Relaxed point defects in HfS2Ni (P3m1)

Each is one defect in a periodic cell, named by the atoms that it adds and removes. Nearby atoms may have rearranged, and its site needn't be the most stable one. Unless it was free, the lattice is the bulk crystal's, which may come from another functional.

One S vacancy (Hf18Ni18S35), relaxed in r2SCAN:
71
Lattice="-11.0151 0 0 5.5075 -9.5394 0 -16.5226 9.5394 11.4538" pbc="T T T"
Hf -5.508 -9.502 0.029
Hf -7.311 -6.378 0.029
Hf -3.704 -6.378 0.029
Hf -5.508 -3.18 0.047
Hf -7.343 0 0.047
Hf -3.672 0 0.047
Hf 0 -6.356 0.074
Hf -9.182 -3.181 0.074
Hf -1.833 -3.181 0.074
S -5.508 -1.06 1.536
S -1.908 -7.452 1.556
S 1.908 -7.452 1.556
S -7.279 -4.286 1.556
S -3.736 -4.286 1.556
S 0 -4.24 1.581
S -9.187 -0.982 1.556
S -1.828 -0.982 1.556
Ni -5.508 -5.93 1.894
Ni -12.305 1.375 1.894
Ni -9.725 1.375 1.894
Ni -9.178 -5.3 2.002
Ni -1.837 -5.3 2.002
Ni -11.015 -2.118 2.002
Ni -7.352 -2.125 1.987
Ni -3.663 -2.125 1.987
Ni -5.508 1.07 1.987
S -9.179 -5.3 4.307
S -5.508 -5.347 4.27
S -1.836 -5.3 4.307
S -11.015 -2.12 4.307
S -7.35 -2.124 4.296
S -3.665 -2.124 4.296
S -12.81 1.084 4.27
S -9.22 1.084 4.27
S -5.508 1.068 4.296
Hf -5.508 -3.199 5.745
Hf -14.67 0.01 5.745
Hf -7.36 0.01 5.745
Hf -12.846 -3.182 5.77
Hf -9.184 -3.182 5.77
Hf -11.015 0.009 5.769
Hf -16.523 3.185 5.77
Hf -12.843 3.175 5.769
Hf -9.187 3.175 5.769
S -16.523 -1.06 7.239
S -12.85 -1.061 7.265
S -9.18 -1.061 7.265
S -18.358 2.121 7.265
S -14.687 2.121 7.265
S -11.015 2.12 7.272
S -20.193 5.3 7.265
S -16.523 5.3 7.284
S -12.853 5.3 7.265
Ni -14.688 -2.119 7.712
Ni -11.015 -2.119 7.736
Ni -7.342 -2.119 7.712
Ni -16.523 1.058 7.712
Ni -12.855 1.057 7.712
Ni -9.175 1.057 7.712
Ni -18.36 4.239 7.736
Ni -14.686 4.239 7.736
Ni -11.015 4.245 7.712
S -20.197 1.062 10.008
S -16.523 1.062 10.029
S -12.848 1.062 10.008
S -22.03 4.236 10.008
S -23.868 7.419 10.029
S -20.193 7.419 10.029
S -18.345 4.247 10.055
S -14.7 4.247 10.055
S -16.523 7.404 10.055
